Relaxed surfaces of NMo2 (I41/amd)

Miller indices refer to the conventional cell with roughly a = 4.2 Å, c = 8.0 Å. A slab's termination, or an adsorbate's site, needn't be the most stable one. Unless it was free, the lattice is the bulk crystal's, which may come from another functional.

A (001) slab (12 Mo and 6 N atoms), relaxed in r2SCAN with the first 6 atoms held:
18
Lattice="4.2556 0 0 0 4.2556 0 0 0 24.6984" pbc="T T F"
Mo 2.128 2.128 11.251
N 0 2.128 11.359
Mo 0 0 11.467
Mo 2.128 0 13.232
N 2.128 2.128 13.339
Mo 0 2.128 13.447
N 2.128 0 7.126
Mo 0 0 7.403
Mo 2.128 2.128 7.501
Mo 0 2.128 9.178
Mo 2.128 0 9.286
N 0 0 9.396
N 2.128 0 15.303
Mo 0 0 15.412
Mo 2.128 2.128 15.521
Mo 0 2.128 17.197
Mo 2.128 0 17.295
N 0 0 17.573

A (001) slab (12 Mo and 6 N atoms), relaxed in r2SCAN with the first 9 atoms held:
18
Lattice="4.2556 0 0 0 4.2556 0 0 0 24.6984" pbc="T T F"
N 2.128 0 5.876
Mo 0 0 6.153
Mo 2.128 2.128 6.251
Mo 0 2.128 7.928
Mo 2.128 0 8.036
N 0 0 8.146
Mo 2.128 2.128 10.001
N 0 2.128 10.109
Mo 0 0 10.217
Mo 2.128 0 11.87
N 2.128 2.128 12.112
Mo 0 2.128 12.168
N 2.128 0 13.982
Mo 0 0 14.125
Mo 2.128 2.128 14.257
Mo 0 2.128 15.912
Mo 2.128 0 15.996
N 0 0 16.286

A (001) slab with CO added as an adsorbate (1 C, 24 Mo, 12 N and 1 O atoms), relaxed in r2SCAN with the first 18 atoms held:
38
Lattice="4.2556 4.2556 0 -4.2556 4.2556 0 0 0 24.6984" pbc="T T F"
N -2.128 4.256 5.876
N 2.128 4.256 5.876
Mo 0 0 6.153
Mo 0 4.256 6.153
Mo -2.128 2.128 6.251
Mo 2.128 2.128 6.251
Mo 0 2.128 7.928
Mo 0 6.383 7.928
Mo -2.128 4.256 8.036
Mo 2.128 4.256 8.036
N 0 0 8.146
N 0 4.256 8.146
Mo -2.128 2.128 10.001
Mo 2.128 2.128 10.001
N 0 2.128 10.109
N 0 6.383 10.109
Mo 0 0 10.217
Mo 0 4.256 10.217
Mo -2.121 4.252 11.875
Mo 2.134 4.258 11.903
N 2.117 2.131 12.093
N 2.116 6.389 12.097
Mo -0.031 2.123 12.184
Mo 0.006 6.378 12.185
N -2.141 4.234 13.944
N 2.114 4.262 14.016
Mo -0.004 0.008 14.137
Mo -0.018 4.266 14.132
Mo 2.103 2.11 14.185
Mo 2.097 6.38 14.224
Mo 0.05 2.133 15.975
Mo 2.111 4.06 16.041
Mo -2.144 4.433 16.04
Mo -0.079 6.388 15.976
N -0.021 4.258 16.237
N 4.241 4.261 16.245
C 2.107 2.116 17.002
O -2.126 5.623 18.022

A (001) slab with CO added as an adsorbate (1 C, 24 Mo, 12 N and 1 O atoms), relaxed in r2SCAN with the first 18 atoms held:
38
Lattice="4.2556 4.2556 0 -4.2556 4.2556 0 0 0 24.6984" pbc="T T F"
N -2.128 4.256 5.876
N 2.128 4.256 5.876
Mo 0 0 6.153
Mo 0 4.256 6.153
Mo -2.128 2.128 6.251
Mo 2.128 2.128 6.251
Mo 0 2.128 7.928
Mo 0 6.383 7.928
Mo -2.128 4.256 8.036
Mo 2.128 4.256 8.036
N 0 0 8.146
N 0 4.256 8.146
Mo -2.128 2.128 10.001
Mo 2.128 2.128 10.001
N 0 2.128 10.109
N 0 6.383 10.109
Mo 0 0 10.217
Mo 0 4.256 10.217
Mo -2.119 4.25 11.886
Mo 2.137 4.262 11.886
N 2.123 2.128 12.102
N 2.121 6.383 12.088
Mo 0.017 2.128 12.194
Mo -0.033 6.383 12.186
N 2.119 4.25 13.983
N -2.137 4.262 13.983
Mo -0.005 4.276 14.127
Mo -0.005 8.491 14.127
Mo 2.107 2.128 14.224
Mo 2.095 6.383 14.178
Mo -0.106 2.128 16.014
Mo -2.142 4.103 16.001
Mo 2.113 4.408 16.001
Mo 0.169 6.383 16.042
N -0.001 4.262 16.243
N -0.001 8.505 16.243
C -2.007 2.128 17.057
O -1.266 2.128 18.077

A (001) slab with CO added as an adsorbate (1 C, 24 Mo, 12 N and 1 O atoms), relaxed in r2SCAN with the first 18 atoms held:
38
Lattice="4.2556 4.2556 0 -4.2556 4.2556 0 0 0 24.6984" pbc="T T F"
N -2.128 4.256 5.876
N 2.128 4.256 5.876
Mo 0 0 6.153
Mo 0 4.256 6.153
Mo -2.128 2.128 6.251
Mo 2.128 2.128 6.251
Mo 0 2.128 7.928
Mo 0 6.383 7.928
Mo -2.128 4.256 8.036
Mo 2.128 4.256 8.036
N 0 0 8.146
N 0 4.256 8.146
Mo -2.128 2.128 10.001
Mo 2.128 2.128 10.001
N 0 2.128 10.109
N 0 6.383 10.109
Mo 0 0 10.217
Mo 0 4.256 10.217
Mo -2.121 4.262 11.89
Mo 2.125 4.263 11.879
N -2.131 2.132 12.116
N 2.13 2.133 12.104
Mo -0.009 2.127 12.166
Mo 0.008 6.388 12.188
N 2.112 4.264 13.95
N -2.147 4.245 13.979
Mo -0.006 4.271 14.083
Mo -0.031 8.466 14.085
Mo -2.052 6.402 14.22
Mo 2.019 6.382 14.254
Mo 0.034 6.397 15.916
Mo 0.106 2.133 16.045
Mo 2.114 4.157 16.038
Mo -2.192 4.333 15.981
N 4.197 4.235 16.212
N -0.097 4.355 16.179
C 1.231 2.628 17.564
O 1.907 3.383 18.224

A (001) slab with CO added as an adsorbate (1 C, 24 Mo, 12 N and 1 O atoms), relaxed in r2SCAN with the first 18 atoms held:
38
Lattice="4.2556 4.2556 0 -4.2556 4.2556 0 0 0 24.6984" pbc="T T F"
N -2.128 4.256 5.876
N 2.128 4.256 5.876
Mo 0 0 6.153
Mo 0 4.256 6.153
Mo -2.128 2.128 6.251
Mo 2.128 2.128 6.251
Mo 0 2.128 7.928
Mo 0 6.383 7.928
Mo -2.128 4.256 8.036
Mo 2.128 4.256 8.036
N 0 0 8.146
N 0 4.256 8.146
Mo -2.128 2.128 10.001
Mo 2.128 2.128 10.001
N 0 2.128 10.109
N 0 6.383 10.109
Mo 0 0 10.217
Mo 0 4.256 10.217
Mo -2.128 4.256 11.88
Mo 2.127 4.255 11.88
N -2.126 2.128 12.109
N -2.123 6.383 12.109
Mo 0.003 2.128 12.173
Mo 0.004 6.383 12.187
N -2.125 4.255 13.977
N 2.131 4.256 13.977
Mo 0.002 4.283 14.096
Mo 0.002 8.483 14.096
Mo -2.054 6.383 14.243
Mo 2.066 6.383 14.244
Mo 0.012 6.383 15.928
Mo 0.017 2.128 16.034
Mo -2.129 4.258 15.984
Mo 2.127 4.253 15.984
N -0.003 4.311 16.227
N -0.003 8.455 16.227
C 0.083 2.128 18.046
O 0.121 2.128 19.197

A (001) slab (24 Mo and 12 N atoms), relaxed in r2SCAN with the first 18 atoms held:
36
Lattice="4.2556 4.2556 0 -4.2556 4.2556 0 0 0 24.6984" pbc="T T F"
N -2.128 4.256 5.876
N 2.128 4.256 5.876
Mo 0 0 6.153
Mo 0 4.256 6.153
Mo -2.128 2.128 6.251
Mo 2.128 2.128 6.251
Mo 0 2.128 7.928
Mo 0 6.383 7.928
Mo -2.128 4.256 8.036
Mo 2.128 4.256 8.036
N 0 0 8.146
N 0 4.256 8.146
Mo -2.128 2.128 10.001
Mo 2.128 2.128 10.001
N 0 2.128 10.109
N 0 6.383 10.109
Mo 0 0 10.217
Mo 0 4.256 10.217
Mo -2.126 4.256 11.872
Mo 2.129 4.254 11.872
N 2.125 2.128 12.113
N 2.125 6.384 12.113
Mo -0.004 2.127 12.167
Mo -0.002 6.383 12.167
N -2.131 4.257 13.983
N 2.125 4.257 13.982
Mo -0.002 0.002 14.122
Mo -0.002 4.258 14.123
Mo 2.121 2.128 14.257
Mo 2.121 6.384 14.257
Mo -0.004 2.128 15.91
Mo -0.005 6.383 15.91
Mo -2.132 4.254 15.996
Mo 2.123 4.254 15.996
N -0.004 4.256 16.284
N 4.252 4.256 16.284
